Relaxed structures from a DFT study of gaseous MoCp(OH)2; name: (cyclopentadienyl)dihydroxomolybdenum

They can include metastable forms and fragments. An ion may have rearranged or come apart. Learned potentials proposed many of the starting structures.

The neutral form of MoCp(OH)2 (5 C, 7 H, 1 Mo and 2 O atoms, doublet), relaxed in ωB97X-D3(BJ):
15
pbc="F F F"
Mo -0.876 -0.084 -0.519
C 0.607 -1.215 0.835
C 1.316 -0.605 -0.233
C 1.17 0.818 -0.142
C 0.391 1.06 1.03
C 0.013 -0.176 1.615
H 0.509 -2.283 1.021
H 1.854 -1.13 -1.023
H 1.656 1.563 -0.769
H 0.051 2.039 1.367
H -0.594 -0.311 2.509
O -2.184 1.295 -0.46
H -2.067 2.181 -0.818
O -1.199 -1.343 -1.891
H -0.647 -1.809 -2.522

The cation of MoCp(OH)2 (5 C, 7 H, 1 Mo and 2 O atoms, charge +1, singlet), relaxed in ωB97X-D3(BJ):
15
pbc="F F F"
Mo 0.41 0.141 0.976
C 0.803 -0.293 -1.225
C 0.073 0.932 -1.194
C -1.196 0.687 -0.624
C -1.286 -0.696 -0.284
C -0.059 -1.3 -0.696
H 1.804 -0.434 -1.633
H 0.459 1.903 -1.51
H -1.964 1.435 -0.42
H -2.154 -1.198 0.144
H 0.195 -2.355 -0.585
O 1.116 -1.227 1.919
H 1.349 -2.161 2.005
O 0.355 1.825 1.64
H 0.094 2.742 1.487

The anion of MoCp(OH)2 (5 C, 7 H, 1 Mo and 2 O atoms, charge -1, triplet), relaxed in ωB97X-D3(BJ):
15
pbc="F F F"
Mo -0.68 0.211 -0.469
C 0.668 -1.264 0.733
C 1.501 -0.561 -0.165
C 1.385 0.848 0.101
C 0.511 0.99 1.242
C 0.004 -0.318 1.59
H 0.496 -2.342 0.732
H 2.08 -1.003 -0.977
H 1.979 1.633 -0.368
H 0.233 1.93 1.72
H -0.625 -0.568 2.445
O -2.117 1.558 -0.76
H -2.658 1.24 -1.494
O -1.586 -0.758 -2.036
H -1.191 -1.595 -2.293
